Ga2Al2TeSe5 (P1)

Ga2Al2TeSe5 was modelled from GaAlS3 (Cc; itself a constructed crystal) by replacing S by Se, then replacing 16.7% of the Se by Te in an ordered pattern.

Our DFT code relaxed the cell in HSE06, with our DFT code's soft PAW datasets, plane waves to 420 eV, Gaussian smearing of 0.02 eV, and energies, forces and stresses corrected to twice the k-points along each axis by r2SCAN's change. A copy was also relaxed with r2SCAN (our DFT code).

Computing times, on virtual CPUs of a shared AMD EPYC server
Method | k-points | One run
HSE06 (our DFT code) | 3×3×2 | 1.7 min on 1 CPU
r2SCAN (our DFT code) | 5×5×4 | 2.9 min on 1 CPU
One run is the wall time to compute the 10-atom cell from scratch, at fixed geometry with those k-points, plus any analysis of its bands, orbitals and charges, which differs between methods. Semilocal runs correct the energies, forces and stresses of HSE06 (our DFT code) for a coarse k-mesh, and a single run's time leaves them out.

Spin-orbit coupling is left out of the properties listed below, though the crystal holds Te. The HSE06 k-mesh is coarse, which can put its gap about 0.05 eV off.

Band gap (eV): HSE06 gives 2.48, r2SCAN gives 2.01
Formation energy (eV/atom): HSE06 gives −0.783, r2SCAN gives −0.787
Volume per atom (Å³): HSE06 gives 27.04, r2SCAN gives 26.86

In HSE06 the gap is direct. Local-orbital LDA in the program SIESTA disagrees on the band gap, giving 1.36 eV.

At 0 K, HSE06 finds no imaginary vibration at the zone centre.

data_Ga2Al2TeSe5
_symmetry_space_group_name_H-M 'P1'
_symmetry_Int_Tables_number 1
_cell_length_a 6.893
_cell_length_b 6.99
_cell_length_c 7.523
_cell_angle_alpha 89.93
_cell_angle_beta 63.34
_cell_angle_gamma 60.48
loop_
_atom_site_label
_atom_site_fract_x
_atom_site_fract_y
_atom_site_fract_z
Al1 0.318 0.3924 0.5078
Al2 0.315 0.2785 0.0097
Te1 0.2884 0.7757 0.6019
Se1 0.2453 0.9767 0.1208
Se2 0.5889 0.2788 0.1301
Se3 0.5851 0.1203 0.6312
Se4 0.9079 0.4542 0.6553
Se5 0.921 0.632 0.1532
Ga1 0.9971 0.9011 0.0067
Ga2 0.988 0.1129 0.5005